Relaxed structures from a DFT study of C on Si's site near the interface of nitrided SiO2 on 4H-SiC(11-20)

They can include metastable forms and reference structures, such as a clean host or a free molecule. Learned potentials proposed many of the starting structures, and made any amorphous part.

A periodic cell (C69H4N12O60Si106, charge +2), relaxed in r2SCAN:
251
Lattice="10.6618 0 0 0 10.0772 0 0.2082 1.0451 27.3764" pbc="T T T"
Si 2.635 0.193 0.582
C 2.72 2.152 0.561
Si 0.949 2.908 0.628
Si 8.008 0.428 0.706
Si 9.944 5.404 0.673
Si 6.184 7.839 0.702
C 6.295 9.713 0.698
Si 6.259 2.879 0.772
Si 4.576 5.307 0.776
Si 0.931 7.863 0.78
N 7.844 2.175 0.913
N 6.2 4.629 0.905
N 0.87 4.668 0.875
N 4.613 7.059 0.932
N 10.006 7.158 0.907
N 1.004 9.623 0.86
Si 0.061 0.271 2.147
C 0.036 2.157 2.137
C 8.925 4.693 2.128
C 3.611 9.681 2.131
Si 5.369 0.289 2.188
C 5.341 2.17 2.245
Si 3.576 2.765 2.191
Si 8.902 2.803 2.169
C 3.575 4.663 2.23
Si 1.815 5.289 2.217
Si 7.151 5.307 2.196
C 7.185 7.196 2.163
Si 3.639 7.779 2.219
Si 8.959 7.827 2.159
C 8.953 9.726 2.156
C 1.866 7.174 2.271
Si 2.719 0.244 3.696
Si 8.052 0.28 3.716
C 2.686 2.139 3.725
Si 0.916 2.772 3.722
Si 9.809 5.3 3.717
C 9.818 7.205 3.744
Si 0.915 7.838 3.743
Si 6.283 7.822 3.739
C 0.931 9.71 3.737
C 6.276 9.713 3.73
C 8.057 2.179 3.755
Si 6.257 2.792 3.759
C 0.925 4.677 3.776
C 6.276 4.687 3.768
Si 4.478 5.292 3.769
C 4.476 7.194 3.806
Si 10.695 0.248 5.244
Si 8.945 7.843 5.245
Si 5.389 0.264 5.267
C 0.05 2.135 5.287
C 5.365 2.16 5.29
Si 3.575 2.762 5.275
Si 8.932 2.781 5.294
C 3.573 4.678 5.304
C 8.952 4.682 5.285
Si 1.786 5.311 5.328
Si 7.164 5.294 5.295
C 7.19 7.19 5.29
Si 3.582 7.839 5.33
C 3.611 9.704 5.256
C 8.933 9.711 5.272
C 1.693 7.283 5.481
C 0.753 7.949 6.493
Si 8.042 0.263 6.815
C 2.693 2.093 6.819
C 8.041 2.151 6.824
Si 0.94 2.742 6.824
Si 6.261 2.773 6.823
C 0.953 4.639 6.849
C 6.274 4.661 6.827
Si 4.495 5.278 6.831
Si 9.882 5.316 6.807
C 4.503 7.179 6.834
C 10.061 7.283 6.784
Si 6.29 7.816 6.81
C 0.923 9.456 6.788
C 6.271 9.699 6.805
Si 2.711 10.263 6.795
C 10.722 2.089 8.338
C 8.964 4.672 8.338
C 7.223 7.18 8.314
Si 8.999 7.831 8.333
Si 5.392 10.327 8.345
C 5.382 2.135 8.351
Si 3.603 2.728 8.365
Si 8.946 2.759 8.355
C 3.623 4.619 8.361
Si 1.85 5.222 8.394
Si 7.179 5.284 8.353
Si 3.659 7.818 8.368
C 3.605 9.685 8.353
C 8.934 9.696 8.351
Si 10.708 10.261 8.352
C 1.952 7.091 8.561
C 2.715 2.119 9.912
C 8.053 2.144 9.898
Si 0.932 2.716 9.904
Si 6.273 2.762 9.889
C 0.934 4.606 9.904
C 6.292 4.651 9.888
Si 4.515 5.258 9.898
Si 9.83 5.266 9.902
C 4.545 7.162 9.902
C 9.843 7.166 9.876
Si 0.92 7.819 9.91
Si 6.329 7.805 9.869
C 0.946 9.681 9.913
C 6.283 9.688 9.869
Si 2.728 10.307 9.913
Si 8.058 10.328 9.901
C 5.391 2.142 11.415
C 10.705 2.118 11.439
C 3.631 4.643 11.428
C 8.933 4.638 11.44
Si 1.843 5.231 11.432
Si 7.159 5.279 11.439
C 1.875 7.144 11.397
C 7.185 7.176 11.405
Si 3.657 7.795 11.448
Si 8.962 7.801 11.423
C 3.617 9.685 11.447
C 8.94 9.689 11.432
Si 5.407 10.319 11.414
Si 8.924 2.744 11.465
Si 3.602 2.751 11.461
Si 10.713 10.309 11.481
C 9.89 7.164 12.94
C 6.299 9.687 12.945
C 2.674 2.137 13.034
C 8.027 2.123 13.036
Si 0.897 2.709 13.015
Si 6.258 2.765 12.982
C 0.936 4.612 12.971
C 6.276 4.655 13.008
Si 4.493 5.279 12.997
Si 9.849 5.274 12.961
C 4.563 7.164 13.002
Si 0.979 7.797 12.974
Si 6.328 7.796 12.973
Si 2.714 10.332 13.007
Si 8.073 10.298 13.015
C 0.955 9.674 13.065
N 5.23 2.135 14.249
N 2.026 7.094 14.185
N 10.58 1.996 14.32
N 3.498 4.618 14.3
N 7.333 7.131 14.26
N 9.018 9.574 14.337
Si 1.89 5.353 14.406
Si 8.938 7.817 14.441
Si 5.359 10.45 14.379
Si 8.998 2.762 14.545
Si 3.651 2.864 14.481
C 9.008 4.666 14.544
Si 7.247 5.37 14.47
Si 3.603 7.821 14.476
C 3.657 9.681 14.477
Si 10.605 10.324 14.579
H 3.149 10.032 15.387
O 6.369 10.101 15.572
O 0.93 5.169 15.72
O 9.661 7.111 15.732
H 8.412 2.261 15.805
O 6.453 4.918 15.794
Si 9.987 5.5 15.928
O 4.163 7.295 15.894
O 3.142 2.511 15.994
O 0.456 9.876 16.074
O 4.151 4.665 17.111
Si 5.733 5.034 17.228
Si 6.394 10.001 17.165
Si 3.33 3.308 17.425
O 9.538 5.054 17.407
Si 4.628 7.58 17.426
O 5.12 9.109 17.587
O 7.769 9.315 17.59
O 5.838 6.555 17.744
Si 0.537 9.956 17.723
O 6.402 1.402 17.757
O 0.386 1.433 18.101
O 1.89 3.563 18.076
O 6.408 3.983 18.238
O 1.963 9.424 18.264
O 4.219 2.492 18.511
O 3.415 7.316 18.451
O 10.078 9.125 18.558
Si 5.83 2.55 18.715
Si 0.93 2.645 19.008
Si 9.863 5.009 18.998
Si 8.526 9.265 19.014
O 0.429 6.024 19.319
Si 2.746 8.491 19.343
O 10.302 3.516 19.431
O 7.885 8.007 19.795
O 8.604 5.477 19.908
O 8.271 10.576 19.94
O 3.959 9.28 20.058
O 6.312 2.313 20.219
O 1.791 2.131 20.27
O 1.781 7.897 20.498
Si 0.658 6.773 20.744
Si 8.426 6.851 20.774
Si 7.212 1.189 20.964
O 9.896 7.384 21.235
Si 4.566 9.768 21.47
O 6.151 10.131 21.456
Si 2.347 1.814 21.739
O 3.748 1.033 21.815
O 1.04 5.7 21.902
O 7.459 6.62 22.04
O 8.055 1.95 22.125
O 1.189 0.941 22.479
O 2.637 3.15 22.617
O 9.673 4.115 22.638
O 4.295 8.591 22.55
O 6.993 4.21 22.947
Si 8.32 3.273 23.03
Si 0.177 5.145 23.158
Si 6.833 5.787 23.293
O 5.301 6.306 23.57
Si 4.942 7.883 23.842
O 10.185 6.358 23.981
O 6.395 8.537 24.062
Si 1.027 10.828 24.072
Si 2.309 3.378 24.18
O 1.188 4.52 24.249
O 10.138 10.714 24.447
O 8.586 2.79 24.567
O 1.887 9.562 24.562
O 7.685 5.98 24.675
O 1.667 2.039 24.826
O 3.593 3.754 25.081
Si 9.093 6.655 25.105
O 8.889 8.257 25.069
O 7.562 10.526 25.05
Si 8.899 1.339 25.186
O 4.023 8.225 25.155
Si 7.434 8.934 25.198
Si 2.862 9.168 25.777
Si 4.039 4.014 26.598
O 9.532 6.13 26.587
O 6.9 8.401 26.633
O 3.399 10.499 26.623
O 9.182 1.344 26.784
O 5.59 3.496 26.83
H 0.399 3.646 26.78
O 4.099 5.64 26.852
O 1.931 8.368 26.851
H 5.968 11.1 27.179

A periodic cell (C69H4N12O60Si106, charge +1, net moment 1 μB), relaxed in r2SCAN:
251
Lattice="10.6618 0 0 0 10.0772 0 0.2082 1.0451 27.3764" pbc="T T T"
Si 2.632 0.175 0.6
C 2.719 2.136 0.569
Si 0.946 2.89 0.642
Si 8.013 0.41 0.724
Si 9.947 5.395 0.683
Si 6.188 7.824 0.717
C 6.298 9.697 0.707
Si 6.261 2.862 0.782
Si 4.578 5.294 0.783
Si 0.939 7.845 0.807
N 7.846 2.16 0.918
N 6.203 4.614 0.907
N 0.872 4.653 0.874
N 4.615 7.045 0.931
N 10.011 7.144 0.916
N 1.005 9.608 0.87
C 0.036 2.137 2.145
C 8.928 4.677 2.131
C 3.614 9.665 2.139
Si 0.07 0.247 2.176
Si 5.372 0.27 2.202
Si 3.576 2.75 2.202
Si 8.905 2.787 2.178
C 3.576 4.646 2.232
Si 1.813 5.278 2.224
Si 7.157 5.294 2.2
C 7.194 7.181 2.167
Si 3.641 7.76 2.23
Si 8.973 7.809 2.185
C 8.956 9.71 2.162
C 5.343 2.153 2.251
C 1.87 7.158 2.284
Si 2.715 0.223 3.712
Si 8.068 0.256 3.734
C 2.688 2.121 3.731
Si 0.912 2.752 3.734
Si 9.815 5.293 3.726
C 0.933 9.691 3.747
C 6.282 9.697 3.737
C 8.06 2.161 3.76
Si 6.262 2.777 3.765
C 0.929 4.655 3.774
C 6.28 4.671 3.769
Si 4.482 5.279 3.771
C 4.495 7.179 3.802
C 9.825 7.191 3.753
Si 0.941 7.808 3.814
Si 6.299 7.805 3.753
Si 5.39 0.247 5.273
C 0.052 2.103 5.294
C 5.369 2.143 5.293
Si 3.579 2.752 5.277
Si 8.939 2.764 5.296
C 3.585 4.653 5.302
C 8.95 4.664 5.287
Si 1.798 5.305 5.321
Si 7.167 5.288 5.294
C 7.208 7.181 5.297
Si 3.585 7.809 5.329
Si 9 7.813 5.303
C 3.61 9.688 5.268
C 8.941 9.692 5.28
Si 0.068 10.272 5.299
C 1.738 7.241 5.466
C 2.696 2.102 6.822
C 8.042 2.14 6.83
Si 0.931 2.742 6.816
Si 6.259 2.768 6.822
C 0.94 4.619 6.826
C 6.274 4.653 6.827
Si 4.491 5.285 6.824
Si 9.867 5.311 6.815
C 4.513 7.178 6.83
C 10.037 7.241 6.821
C 0.958 7.807 6.829
Si 6.293 7.807 6.814
C 0.948 9.48 6.829
C 6.276 9.693 6.812
Si 2.707 10.272 6.815
Si 8.057 10.324 6.818
C 1.738 7.242 8.178
C 10.72 2.1 8.345
C 8.954 4.657 8.346
Si 1.804 5.308 8.321
C 7.208 7.176 8.325
Si 3.584 7.811 8.33
Si 9.001 7.807 8.341
Si 5.388 10.327 8.348
C 5.372 2.143 8.353
Si 3.586 2.759 8.36
Si 8.94 2.758 8.358
C 3.592 4.659 8.353
Si 7.171 5.284 8.351
C 3.61 9.69 8.358
C 8.946 9.686 8.354
Si 0.071 10.27 8.359
Si 0.949 7.805 9.841
C 2.714 2.135 9.911
C 8.046 2.141 9.902
Si 0.932 2.751 9.89
Si 6.263 2.769 9.886
C 0.943 4.651 9.875
C 6.276 4.657 9.887
Si 4.491 5.282 9.885
Si 9.824 5.279 9.895
C 4.493 7.178 9.871
C 9.842 7.172 9.885
Si 6.294 7.803 9.864
C 0.95 9.684 9.919
C 6.281 9.69 9.87
Si 2.727 10.318 9.909
Si 8.061 10.323 9.898
C 5.388 2.149 11.417
C 10.709 2.133 11.431
C 8.927 4.643 11.437
C 3.624 4.657 11.425
Si 1.836 5.266 11.412
Si 7.15 5.287 11.432
C 1.857 7.172 11.361
C 7.176 7.184 11.399
Si 3.638 7.8 11.435
Si 8.966 7.803 11.421
C 3.617 9.696 11.448
C 8.945 9.693 11.434
Si 5.405 10.325 11.412
Si 8.922 2.749 11.459
Si 3.595 2.766 11.456
Si 10.723 10.312 11.475
C 9.893 7.172 12.942
Si 1 7.79 12.943
C 6.3 9.693 12.945
C 2.674 2.147 13.033
C 8.026 2.128 13.034
Si 0.897 2.723 13.005
Si 6.256 2.772 12.979
C 0.936 4.628 12.96
C 6.272 4.662 13.007
Si 4.486 5.29 12.991
Si 9.847 5.284 12.954
C 4.558 7.173 12.998
Si 6.324 7.799 12.969
Si 2.713 10.339 13.004
Si 8.075 10.302 13.012
C 0.957 9.677 13.065
N 2.022 7.105 14.198
N 10.583 2.004 14.315
N 5.23 2.142 14.251
N 3.497 4.627 14.3
N 7.332 7.137 14.26
N 9.021 9.578 14.338
Si 1.888 5.372 14.398
Si 8.944 7.817 14.434
Si 5.356 10.456 14.374
Si 9.001 2.767 14.536
Si 3.649 2.875 14.473
C 9.006 4.67 14.54
Si 7.246 5.378 14.463
Si 3.594 7.822 14.47
C 3.657 9.687 14.476
Si 10.611 10.328 14.568
H 3.15 10.038 15.386
O 6.365 10.108 15.573
O 0.927 5.161 15.714
O 9.655 7.111 15.737
H 8.419 2.264 15.799
O 6.457 4.925 15.796
Si 9.987 5.5 15.918
O 4.174 7.309 15.892
O 3.143 2.52 15.992
O 0.452 9.89 16.076
O 4.152 4.673 17.116
Si 5.735 5.041 17.224
Si 6.397 10.007 17.161
Si 3.332 3.314 17.418
O 9.543 5.053 17.404
Si 4.632 7.588 17.421
O 5.128 9.114 17.6
O 7.773 9.323 17.587
O 5.839 6.561 17.749
Si 0.536 9.963 17.719
O 6.41 1.408 17.76
O 0.389 1.437 18.114
O 1.896 3.567 18.082
O 6.408 3.99 18.24
O 1.961 9.429 18.265
O 4.221 2.494 18.505
O 3.419 7.324 18.451
O 10.08 9.132 18.561
Si 5.831 2.555 18.711
Si 0.936 2.65 19.015
Si 9.868 5.014 18.991
Si 8.527 9.269 19.012
O 0.431 6.031 19.316
Si 2.747 8.496 19.341
O 10.31 3.525 19.437
O 7.886 8.011 19.793
O 8.609 5.482 19.905
O 8.268 10.579 19.941
O 3.954 9.289 20.061
O 6.31 2.317 20.217
O 1.796 2.138 20.28
O 1.785 7.898 20.498
Si 0.658 6.776 20.743
Si 8.428 6.854 20.772
Si 7.209 1.194 20.963
O 9.897 7.391 21.231
Si 4.564 9.769 21.475
O 6.149 10.136 21.457
O 3.747 1.032 21.827
Si 2.346 1.815 21.751
O 1.036 5.701 21.901
O 7.461 6.622 22.037
O 8.054 1.955 22.122
O 1.187 0.941 22.485
O 4.299 8.586 22.548
O 2.638 3.15 22.627
O 9.678 4.112 22.643
O 6.997 4.213 22.943
Si 8.322 3.273 23.035
Si 0.178 5.147 23.163
Si 6.836 5.791 23.295
O 5.301 6.305 23.565
Si 4.938 7.881 23.848
O 10.181 6.36 23.978
O 6.391 8.533 24.068
Si 1.021 10.826 24.081
Si 2.308 3.379 24.193
O 1.195 4.529 24.25
O 10.13 10.714 24.443
O 8.581 2.786 24.569
O 1.887 9.564 24.566
O 7.688 5.979 24.674
O 1.652 2.044 24.829
O 7.557 10.523 25.04
O 3.594 3.744 25.091
Si 9.095 6.656 25.114
O 8.885 8.257 25.063
Si 8.893 1.335 25.194
O 4.011 8.219 25.151
Si 7.43 8.932 25.207
Si 2.854 9.163 25.792
Si 4.038 3.999 26.615
O 9.536 6.127 26.587
O 6.902 8.396 26.637
O 3.397 10.493 26.627
O 9.174 1.331 26.786
O 5.59 3.481 26.835
H 0.403 3.628 26.79
O 4.103 5.626 26.855
O 1.924 8.36 26.855
H 5.968 11.086 27.191

A periodic cell (C69H4N12O60Si106, charge -2), relaxed in r2SCAN:
251
Lattice="10.6618 0 0 0 10.0772 0 0.2082 1.0451 27.3764" pbc="T T T"
Si 2.608 0.182 0.616
C 2.698 2.147 0.57
Si 7.984 0.417 0.739
Si 0.924 2.907 0.654
Si 9.929 5.405 0.696
Si 6.156 7.832 0.731
C 6.272 9.706 0.702
Si 6.241 2.87 0.796
Si 4.556 5.304 0.8
Si 0.909 7.853 0.793
N 0.974 9.623 0.829
N 7.827 2.167 0.901
N 6.184 4.623 0.899
N 0.855 4.668 0.861
N 4.584 7.056 0.914
N 9.972 7.157 0.876
C 0.016 2.153 2.13
C 8.906 4.682 2.117
C 3.593 9.673 2.13
Si 0.054 0.263 2.167
Si 5.345 0.276 2.211
C 5.323 2.162 2.249
Si 3.559 2.764 2.222
Si 8.887 2.797 2.179
C 3.556 4.658 2.231
Si 1.791 5.307 2.231
Si 7.137 5.301 2.208
C 1.832 7.178 2.236
C 7.164 7.188 2.153
Si 3.596 7.765 2.236
Si 8.945 7.813 2.178
C 8.934 9.72 2.15
Si 2.691 0.232 3.72
Si 8.037 0.27 3.738
C 2.675 2.133 3.734
C 8.042 2.175 3.747
Si 0.897 2.774 3.744
Si 9.803 5.305 3.729
C 9.785 7.189 3.711
C 0.921 9.73 3.702
C 6.254 9.704 3.727
Si 6.251 2.786 3.775
C 0.919 4.674 3.768
C 6.264 4.678 3.765
Si 4.465 5.29 3.786
C 4.454 7.187 3.796
Si 6.257 7.809 3.759
Si 0.88 7.853 3.837
Si 5.372 0.242 5.285
C 5.364 2.144 5.295
C 10.695 2.128 5.27
Si 3.572 2.756 5.293
Si 8.941 2.779 5.292
C 3.575 4.658 5.304
C 8.941 4.676 5.281
Si 1.787 5.339 5.341
Si 7.167 5.307 5.295
C 7.175 7.194 5.267
Si 8.994 7.844 5.27
C 3.596 9.686 5.267
C 8.902 9.72 5.256
Si 10.701 10.258 5.27
C 1.715 7.259 5.383
Si 3.542 7.802 5.354
C 0.57 8.076 6.168
C 9.974 7.264 6.747
C 2.693 2.088 6.824
C 8.047 2.142 6.827
Si 0.934 2.75 6.808
Si 6.271 2.764 6.826
C 0.954 4.634 6.848
C 6.279 4.651 6.825
Si 4.495 5.28 6.835
Si 9.892 5.342 6.808
C 4.515 7.171 6.845
Si 6.289 7.796 6.808
C 0.908 9.533 6.758
C 6.276 9.686 6.812
Si 2.676 10.241 6.822
Si 8.052 10.323 6.809
C 0.07 2.083 8.341
Si 8.965 2.752 8.349
C 8.969 4.654 8.341
Si 7.195 5.279 8.346
C 7.237 7.17 8.321
Si 9.042 7.794 8.312
C 8.959 9.678 8.347
Si 0.092 10.238 8.33
Si 5.388 10.299 8.345
C 5.39 2.118 8.355
Si 3.608 2.733 8.354
C 3.628 4.608 8.357
Si 1.861 5.311 8.382
Si 3.6 7.757 8.39
C 3.621 9.663 8.363
C 1.962 7.083 8.524
C 2.727 2.109 9.913
C 8.066 2.127 9.901
Si 0.946 2.724 9.887
Si 6.286 2.752 9.876
C 0.948 4.601 9.902
C 6.3 4.639 9.891
Si 4.519 5.274 9.878
Si 9.856 5.267 9.884
C 4.589 7.166 9.919
C 9.878 7.158 9.889
Si 1.019 7.75 9.87
Si 6.345 7.786 9.872
C 0.966 9.654 9.923
C 6.308 9.676 9.875
Si 2.734 10.287 9.894
Si 8.084 10.306 9.882
C 5.403 2.132 11.418
C 10.723 2.102 11.441
Si 8.945 2.732 11.446
Si 3.611 2.75 11.437
C 3.64 4.641 11.429
C 8.948 4.625 11.443
Si 1.85 5.259 11.411
Si 7.179 5.273 11.421
C 7.224 7.168 11.419
Si 3.658 7.773 11.435
Si 9.007 7.782 11.41
C 8.963 9.675 11.437
Si 5.419 10.304 11.396
C 1.872 7.163 11.464
C 3.634 9.676 11.454
Si 10.742 10.282 11.457
Si 9.87 5.268 12.945
C 6.316 9.676 12.947
C 2.686 2.125 13.034
C 8.039 2.109 13.035
Si 0.91 2.705 12.996
Si 6.271 2.755 12.965
C 0.954 4.608 12.98
C 6.287 4.645 13.011
Si 4.501 5.274 12.982
C 4.582 7.154 13.025
C 9.918 7.154 12.966
Si 1.028 7.77 12.989
Si 6.346 7.779 12.96
Si 2.728 10.316 12.991
Si 8.094 10.281 12.992
C 0.973 9.66 13.087
N 10.595 1.992 14.328
N 5.246 2.127 14.257
N 3.516 4.609 14.315
N 2.036 7.091 14.284
N 7.344 7.125 14.278
N 9.027 9.565 14.349
Si 3.661 2.857 14.448
Si 1.902 5.353 14.407
Si 7.26 5.367 14.447
Si 8.96 7.8 14.424
Si 5.366 10.439 14.352
Si 9.009 2.748 14.521
C 9.014 4.652 14.541
Si 3.616 7.803 14.476
C 3.673 9.669 14.479
Si 10.616 10.317 14.547
H 3.163 10.029 15.382
O 6.353 10.099 15.585
O 0.934 5.129 15.736
H 8.432 2.259 15.796
O 6.482 4.927 15.807
O 9.657 7.095 15.753
Si 9.995 5.483 15.899
O 4.214 7.323 15.923
O 3.16 2.51 15.991
O 0.444 9.896 16.09
O 4.167 4.678 17.136
Si 5.753 5.043 17.218
Si 6.415 10.008 17.157
Si 3.348 3.311 17.395
O 9.553 5.043 17.407
Si 4.663 7.591 17.439
O 7.803 9.339 17.585
O 5.174 9.109 17.662
Si 0.539 9.968 17.71
O 6.438 1.402 17.78
O 5.856 6.55 17.787
O 0.402 1.436 18.146
O 1.919 3.569 18.085
O 6.417 3.991 18.247
O 1.964 9.428 18.264
O 4.231 2.488 18.495
O 3.453 7.338 18.487
O 10.096 9.145 18.591
Si 5.837 2.557 18.703
Si 0.962 2.66 19.018
Si 9.885 5.02 18.98
Si 8.538 9.278 19.011
O 0.441 6.048 19.315
Si 2.754 8.513 19.343
O 10.342 3.541 19.454
O 7.89 8.017 19.788
O 8.63 5.487 19.907
O 8.266 10.579 19.955
O 3.93 9.343 20.074
O 6.302 2.324 20.219
O 1.828 2.161 20.288
O 1.791 7.912 20.503
Si 0.66 6.793 20.74
Si 8.432 6.861 20.765
Si 7.204 1.206 20.964
O 9.898 7.41 21.224
Si 4.553 9.79 21.491
O 6.141 10.153 21.466
Si 2.346 1.843 21.771
O 3.745 1.052 21.872
O 1.028 5.72 21.902
O 7.457 6.628 22.023
O 8.053 1.975 22.113
O 1.167 0.981 22.48
O 4.295 8.585 22.534
O 2.635 3.18 22.641
O 9.673 4.129 22.642
O 6.992 4.229 22.929
Si 8.317 3.288 23.038
Si 10.828 5.173 23.169
Si 6.831 5.807 23.292
O 5.292 6.314 23.547
Si 4.923 7.89 23.853
O 10.156 6.388 23.964
O 6.378 8.536 24.056
Si 1.008 10.853 24.083
Si 2.301 3.409 24.215
O 1.189 4.565 24.248
O 10.116 10.733 24.432
O 1.903 9.602 24.523
O 8.572 2.798 24.562
O 7.683 5.991 24.661
O 1.622 2.077 24.823
O 8.86 8.272 25.049
O 7.541 10.536 24.986
O 3.586 3.765 25.099
Si 9.085 6.675 25.128
O 3.983 8.232 25.131
Si 8.874 1.342 25.199
Si 7.405 8.95 25.211
Si 2.83 9.186 25.792
Si 4.019 4.011 26.646
O 9.53 6.13 26.574
O 6.865 8.424 26.623
O 3.376 10.51 26.611
O 9.135 1.326 26.776
O 5.574 3.494 26.831
H 0.404 3.648 26.781
O 1.855 8.383 26.793
O 4.088 5.641 26.851
H 5.936 11.101 27.193
